Relaxed surfaces of RaSr2O3 (P-3m1)

Miller indices refer to the conventional cell with roughly a = 3.8 Å, c = 9.3 Å. A slab's termination, or an adsorbate's site, needn't be the most stable one. Unless it was free, the lattice is the bulk crystal's, which may come from another functional.

A (10-12) slab (15 O, 5 Ra and 10 Sr atoms), relaxed in r2SCAN:
30
Lattice="3.769 0 0 0 11.3884 0 0 0 26.8487" pbc="T T F"
Ra 0 7.739 7.853
O 1.885 5.603 8.102
Sr 0 3.749 8.161
O 1.885 9.72 8.235
Sr 0 0.125 8.259
O 1.885 1.923 8.258
O 0 3.692 10.642
O 0 7.853 10.639
Sr 1.885 1.906 10.745
Ra 1.885 5.833 10.718
Sr 1.885 9.61 10.749
O 0 0.056 10.763
Sr 0 0.018 13.341
O 1.885 1.808 13.313
Ra 0 3.904 13.424
O 1.885 9.598 13.424
O 1.885 6.001 13.536
Sr 0 7.791 13.508
Ra 1.885 1.976 16.131
Sr 1.885 5.903 16.104
O 0 7.752 16.086
Sr 1.885 9.587 16.099
O 0 4.117 16.206
O 0 11.344 16.209
O 1.885 5.885 18.591
Sr 0 7.683 18.59
O 1.885 9.476 18.614
O 1.885 2.206 18.747
Sr 0 4.06 18.688
Ra 0 0.069 18.996

A (10-10) slab (30 O, 10 Ra and 20 Sr atoms), relaxed in r2SCAN:
60
Lattice="7.538 0 0 0 9.3316 0 0 0 32.2403" pbc="T T F"
Ra 0.001 6.84 7.391
O 0 4.546 8.303
O 1.729 7.245 9.195
O 5.808 7.248 9.197
Sr 1.741 3.239 9.327
Sr 5.795 3.237 9.322
O 3.769 2.002 10.039
O 7.536 1.888 10.245
Sr 3.769 6.228 10.228
Sr -0.001 6.03 10.527
Ra 1.885 9.295 10.828
Ra 5.653 9.292 10.828
O 1.929 4.607 11.325
O 5.608 4.604 11.319
O 3.766 7.611 12.208
O 0.001 7.668 12.341
Sr 3.77 3.162 12.366
Sr 7.536 3.105 12.491
O 1.888 1.724 13.41
O 5.649 1.737 13.431
Sr 1.91 6.147 13.462
Sr 5.629 6.144 13.464
Ra 3.768 0.006 14.399
Ra 0 9.31 14.448
O 0.001 4.701 14.477
O 3.767 4.702 14.498
Sr 1.895 3.182 15.588
Sr 5.643 3.192 15.598
O 1.896 7.547 15.596
O 5.641 7.519 15.576
O 3.757 1.785 16.644
Sr 0.011 6.14 16.642
O 0.012 1.812 16.664
Sr 3.759 6.15 16.652
O 1.886 4.63 17.743
Ra 5.654 0.021 17.792
O 5.652 4.631 17.764
Ra 1.885 9.326 17.842
Sr 0.024 3.188 18.776
Sr 3.743 3.185 18.778
O 0.004 7.595 18.809
O 3.766 7.607 18.83
Sr 5.655 6.227 19.749
O 5.653 1.664 19.899
Sr 1.884 6.169 19.874
O 1.887 1.72 20.032
O 0.046 4.728 20.921
O 3.724 4.724 20.915
Ra 0 0.039 21.412
Ra 3.769 0.036 21.413
Sr 5.654 3.301 21.714
Sr 1.885 3.103 22.012
O 5.656 7.443 21.995
O 1.885 7.329 22.201
Sr 3.913 6.093 22.914
Sr 7.396 6.094 22.918
O 3.924 2.087 23.045
O 7.383 2.084 23.044
O 5.653 4.786 23.938
Ra 5.653 2.491 24.849

A (0001) slab (12 O, 4 Ra and 8 Sr atoms), relaxed in r2SCAN:
24
Lattice="3.769 0 0 0 6.5281 0 0 0 34.5832" pbc="T T F"
Ra 0 6.233 8.294
O 1.885 0.792 9.6
O 0 4.527 9.95
Sr 0 2.269 11.011
Sr 1.885 5.419 11.321
O 1.885 3.195 12.56
O 0 0.051 12.687
Sr 1.885 1.116 14.053
Sr 0 4.33 14.109
O 1.885 5.393 15.504
O 0 2.216 15.57
Ra 0 0 17.25
Ra 1.885 3.265 17.333
O 1.885 1.048 19.013
O 0 4.399 19.079
Sr 0 2.148 20.53
Sr 1.885 5.462 20.474
O 1.885 3.213 21.896
O 0 0.069 22.024
Sr 0 4.373 23.262
Sr 1.885 0.995 23.572
O 1.885 5.265 24.634
O 0 2.472 24.984
Ra 1.885 3.56 26.289

A (10-11) slab (30 O, 10 Ra and 20 Sr atoms), relaxed in r2SCAN:
60
Lattice="7.538 0 0 1.8845 9.886 0 0 0 31.3251" pbc="T T F"
Ra 1.894 9.178 7.539
O 3.563 7.613 8.519
O 7.75 7.616 8.515
Sr 5.663 6.132 9.02
Sr 1.883 5.922 9.176
O 3.796 4.294 9.691
O 7.503 4.321 9.728
O 7.553 0.744 9.809
Sr 1.9 2.614 10.148
Sr 5.64 2.669 10.125
O 3.761 1.014 10.716
Ra 3.799 8.863 10.827
Ra 7.506 8.894 10.814
O 5.648 6.785 11.405
O 1.896 6.742 11.536
Sr 3.788 5.068 12.072
Sr 7.523 5.07 12.082
O 1.841 3.26 12.577
O 5.694 3.269 12.596
Sr 3.771 1.57 13.142
Sr 7.538 1.588 13.283
O 3.736 9.761 13.685
O 7.573 9.759 13.659
Ra 5.656 7.767 14.046
Ra 1.884 7.732 14.069
O 3.788 5.69 14.573
O 7.52 5.715 14.636
Sr 1.887 4.017 15.12
Sr 5.652 4.019 15.129
O 7.543 2.24 15.64
O 3.764 2.257 15.685
Sr 1.882 0.48 16.205
Sr 5.655 0.478 16.196
O 5.671 8.668 16.689
O 1.865 8.693 16.752
Ra 7.536 6.616 17.279
Ra 3.77 6.651 17.256
O 1.917 4.622 17.641
O 5.619 4.624 17.666
Sr 3.769 2.91 18.042
Sr 7.536 2.928 18.183
O 1.928 1.238 18.748
O 5.613 1.228 18.729
Sr 5.668 9.313 19.243
Sr 1.866 9.316 19.253
O 3.758 7.642 19.789
O 7.543 7.599 19.92
Ra 1.855 5.521 20.498
Ra 5.686 5.489 20.511
O 7.546 3.484 20.609
Sr 5.667 1.829 21.2
Sr 1.869 1.884 21.177
O 3.754 3.754 21.516
O 3.804 0.177 21.597
O 7.511 0.203 21.634
Sr 3.77 8.461 22.149
Sr 7.528 8.251 22.306
O 2.09 6.77 22.806
O 5.442 6.767 22.81
Ra 3.759 5.206 23.786

A (10-13) slab (30 O, 10 Ra and 20 Sr atoms), relaxed in r2SCAN with the first 22 atoms held:
60
Lattice="7.538 0 0 1.8845 13.5265 0 0 0 27.179" pbc="T T F"
Sr 1.885 5.012 11.642
Sr 5.654 5.012 11.642
O 3.769 6.801 11.943
O 7.538 6.801 11.943
Ra 1.885 8.801 12.464
Ra 5.654 8.801 12.464
O 3.769 10.8 12.984
O 7.538 10.8 12.984
Sr 1.885 12.59 13.285
Sr 5.654 12.59 13.285
O 1.885 0.856 13.589
O 5.654 0.856 13.589
Sr 3.769 2.649 13.894
Sr 7.538 2.649 13.894
O 1.885 4.438 14.195
O 5.654 4.438 14.195
Ra 3.769 6.438 14.715
Ra 7.538 6.438 14.715
O 1.885 8.437 15.236
O 5.654 8.437 15.236
Sr 3.769 10.227 15.537
Sr 7.538 10.227 15.537
Ra 7.545 0.61 7.884
O 1.698 2.202 8.608
O 5.846 2.2 8.61
Sr 3.771 3.621 8.834
Sr 7.538 3.96 8.96
O 1.908 5.62 9.253
O 5.628 5.616 9.252
Sr 3.77 7.288 9.498
Sr 7.541 7.39 9.517
O 1.858 9.206 9.843
O 5.671 9.178 9.826
Ra 3.805 11.192 10.104
Ra 7.494 11.226 10.1
O 1.89 13.195 10.395
O 5.645 13.057 10.843
Sr 1.922 1.385 10.989
Sr 5.62 1.393 10.99
O 3.771 3.16 11.316
O 7.536 3.24 11.36
O 5.655 11.998 15.819
O 1.883 12.078 15.863
Sr 1.847 0.327 16.19
Sr 5.687 0.319 16.188
O 7.546 2.182 16.336
O 3.764 2.044 16.784
Ra 1.848 4.046 17.075
Ra 5.698 4.012 17.079
O 3.796 6.032 17.336
O 7.521 6.06 17.353
Sr 5.651 7.848 17.662
Sr 1.883 7.95 17.681
O 3.746 9.618 17.926
O 7.564 9.623 17.927
Sr 5.653 11.278 18.219
Sr 1.883 11.617 18.345
O 3.955 13.036 18.571
O 7.345 13.039 18.569
Ra 3.762 1.102 19.295
